Relaxed crystal structures

In2P3N7 (P-421m), relaxed in r2SCAN:
{"group": "P-42_1m", "cell": {"a": 7.292, "c": 4.895}, "sites": [["In", "4e", 0.3408, 0.1592, 0.517], ["P", "2a", 0, 0, 0], ["P", "4e", 0.1453, 0.3547, 0.9679], ["N", "2c", 0.5, 0, 0.1728], ["N", "4e", 0.1444, 0.3556, 0.2949], ["N", "8f", 0.0918, 0.1598, 0.8117]]}

In4Si3P3N13 (P-43n), relaxed in r2SCAN:
{"group": "P-43n", "cell": {"a": 8.359}, "sites": [["In", "8e", 0.1531, 0.1531, 0.1531], ["Si", "6d", 0.25, 0, 0.5], ["P", "6c", 0.25, 0.5, 0], ["N", "2a", 0, 0, 0], ["N", "24i", 0.1354, 0.1435, 0.4079]]}

InAl2N3 (P61), relaxed in r2SCAN:
{"group": "P6_1", "cell": {"a": 5.629, "c": 15.599}, "sites": [["In", "6a", 0.3381, 0.0007, 0], ["Al", "6a", 0.9905, 0.3304, 0.0053], ["Al", "6a", 0.6684, 0.6772, 0.0008], ["N", "6a", 0.332, 0.9651, 0.1359], ["N", "6a", 0.9601, 0.3279, 0.13], ["N", "6a", 0.6954, 0.7026, 0.1231]]}

BeInSiN3 (Cc), relaxed in r2SCAN:
{"group": "Cc", "cell": {"a": 9.353, "b": 5.34, "c": 4.936, "beta": 90.15}, "sites": [["In", "4a", 0, 0.3145, 0.99], ["Be", "4a", 0.1695, 0.8465, 0.0052], ["Si", "4a", 0.8208, 0.833, -0.0052], ["N", "4a", -0.0072, 0.2815, 0.4305], ["N", "4a", 0.1914, 0.8586, 0.36], ["N", "4a", 0.8034, 0.8644, 0.352]]}

Be2In3Al2Si2N9 (Pna21), relaxed in r2SCAN:
{"group": "Pna2_1", "cell": {"a": 16.291, "b": 9.479, "c": 5.028}, "sites": [["In", "4a", 0.9377, -0.0026, 0.9932], ["In", "4a", 0.2723, 0.0035, 0.993], ["In", "4a", 0.6073, 0.0003, 0.9939], ["Al", "4a", 0.112, 0.1793, 0], ["Al", "4a", 0.8881, 0.1764, 0.5008], ["Si", "4a", 0.4458, 0.1697, 0.0022], ["Si", "4a", 0.2201, 0.1777, 0.5021], ["Be", "4a", 0.7809, 0.1728, 0.0028], ["Be", "4a", 0.5535, 0.1666, 0.5013], ["N", "4a", 0.9313, -0.0011, 0.4264], ["N", "4a", 0.2589, 0.0072, 0.427], ["N", "4a", 0.5968, 0.9959, 0.4264], ["N", "4a", 0.1205, 0.1964, 0.3749], ["N", "4a", 0.4551, 0.1846, 0.3493], ["N", "4a", 0.7815, 0.1918, 0.359], ["N", "4a", 0.8832, 0.1954, 0.8761], ["N", "4a", 0.2172, 0.1974, 0.8503], ["N", "4a", 0.5431, 0.1825, 0.8566]]}

Be2In3Al2Si2N9 (Pna21), relaxed in HSEsol:
{"group": "Pna2_1", "cell": {"a": 16.166, "b": 9.404, "c": 4.994}, "sites": [["In", "4a", 0.9376, -0.0025, 0.9934], ["In", "4a", 0.2723, 0.0033, 0.9932], ["In", "4a", 0.6073, 0.0004, 0.9941], ["Al", "4a", 0.1119, 0.1792, -0.0008], ["Al", "4a", 0.8882, 0.1763, 0.4999], ["Si", "4a", 0.4456, 0.1692, 0.0012], ["Si", "4a", 0.2203, 0.1773, 0.5012], ["Be", "4a", 0.7807, 0.1724, 0.002], ["Be", "4a", 0.5537, 0.1664, 0.5004], ["N", "4a", 0.9321, -0.0012, 0.4243], ["N", "4a", 0.2596, 0.0067, 0.4248], ["N", "4a", 0.5975, 0.9964, 0.424], ["N", "4a", 0.1201, 0.1956, 0.3754], ["N", "4a", 0.4552, 0.1833, 0.3491], ["N", "4a", 0.7812, 0.1909, 0.3576], ["N", "4a", 0.8831, 0.1945, 0.8765], ["N", "4a", 0.2177, 0.1965, 0.8505], ["N", "4a", 0.5433, 0.1815, 0.8551]]}

In(CN2)F (Cmmm), relaxed in r2SCAN:
{"group": "Cmmm", "cell": {"a": 8.266, "b": 10.477, "c": 3.386}, "sites": [["In", "4e", 0.25, 0.25, 0], ["F", "4i", 0, 0.2891, 0], ["C", "4h", 0.2217, 0, 0.5], ["N", "8q", 0.2199, 0.1164, 0.5]]}

Be2In3Al2Si2N9 (P1), no spin, relaxed in r2SCAN:
{"group": "P1", "cell": {"a": 5.456, "b": 16.298, "c": 5.036, "alpha": 90.01, "beta": 89.99, "gamma": 60.19}, "sites": [["Al", "1a", 0.348, 0.2217, 0.002], ["Si", "1a", 0.3475, 0.5582, 0.0076], ["Be", "1a", 0.3519, 0.892, 0.0044], ["Al", "1a", 0.3517, 0.999, 0.5025], ["Si", "1a", 0.3567, 0.3287, 0.5057], ["Be", "1a", 0.335, 0.6675, 0.5062], ["Si", "1a", 0.6618, 0.0053, 0.0036], ["Be", "1a", 0.6566, 0.3365, 0.0053], ["Al", "1a", 0.6468, 0.6749, 0.005], ["Be", "1a", 0.6649, 0.1126, 0.5018], ["Al", "1a", 0.6515, 0.4466, 0.5056], ["Si", "1a", 0.6535, 0.7816, 0.5058], ["In", "1a", -0.0003, 0.1086, 0.9981], ["In", "1a", 0.0097, 0.4368, 0.997], ["In", "1a", -0.0055, 0.7794, 0.9978], ["In", "1a", 0.0007, 0.2265, 0.4994], ["In", "1a", -0.0011, 0.5647, 0.4972], ["In", "1a", 0.0056, 0.8976, 0.4963], ["N", "1a", 0.3817, 0.2262, 0.3763], ["N", "1a", 0.376, 0.5617, 0.3548], ["N", "1a", 0.3934, 0.8849, 0.3605], ["N", "1a", 0.397, 0.9852, 0.8774], ["N", "1a", 0.3869, 0.3215, 0.8527], ["N", "1a", 0.3689, 0.6519, 0.8634], ["N", "1a", 0.6323, 0.0185, 0.3502], ["N", "1a", 0.6114, 0.3487, 0.3625], ["N", "1a", 0.6152, 0.6872, 0.3797], ["N", "1a", 0.6293, 0.1073, 0.8588], ["N", "1a", 0.6123, 0.4513, 0.8793], ["N", "1a", 0.6156, 0.7839, 0.853], ["N", "1a", -0.0056, 0.0986, 0.4283], ["N", "1a", 0.017, 0.4287, 0.4304], ["N", "1a", -0.0089, 0.7656, 0.4307], ["N", "1a", -0.0132, 0.2424, 0.9294], ["N", "1a", 0.0138, 0.5697, 0.9319], ["N", "1a", 0.001, 0.9089, 0.9282]]}

BeInGeN3 (Cc), relaxed in r2SCAN:
{"group": "Cc", "cell": {"a": 9.559, "b": 5.453, "c": 5.071, "beta": 89.96}, "sites": [["In", "4a", 0, 0.3159, 0.99], ["Be", "4a", 0.1657, 0.8466, 0.0019], ["Ge", "4a", 0.8191, 0.8273, 0.9931], ["N", "4a", -0.0017, 0.2911, 0.4188], ["N", "4a", 0.1815, 0.8665, 0.3495], ["N", "4a", 0.8028, 0.848, 0.3654]]}

InAl2N3 (Cc), relaxed in r2SCAN:
{"group": "Cc", "cell": {"a": 5.587, "b": 9.725, "c": 5.55, "beta": 108.89}, "sites": [["In", "4a", 0, 0.0875, 0], ["Al", "4a", 0.0003, 0.4175, -0.003], ["Al", "4a", -0.0021, 0.7444, -0.0036], ["N", "4a", 0.4072, 0.081, 0.1343], ["N", "4a", 0.3522, 0.3985, 0.096], ["N", "4a", 0.3587, 0.7692, 0.1311]]}

InAl2N3 (P42/mnm), relaxed in r2SCAN:
{"group": "P4_2/mnm", "cell": {"a": 5.522, "c": 9.755}, "sites": [["In", "4f", 0.1878, 0.1878, 0], ["Al", "8j", 0.1724, 0.1724, 0.3294], ["N", "4g", 0.2136, 0.7864, 0], ["N", "8j", 0.3272, 0.3272, 0.1849]]}
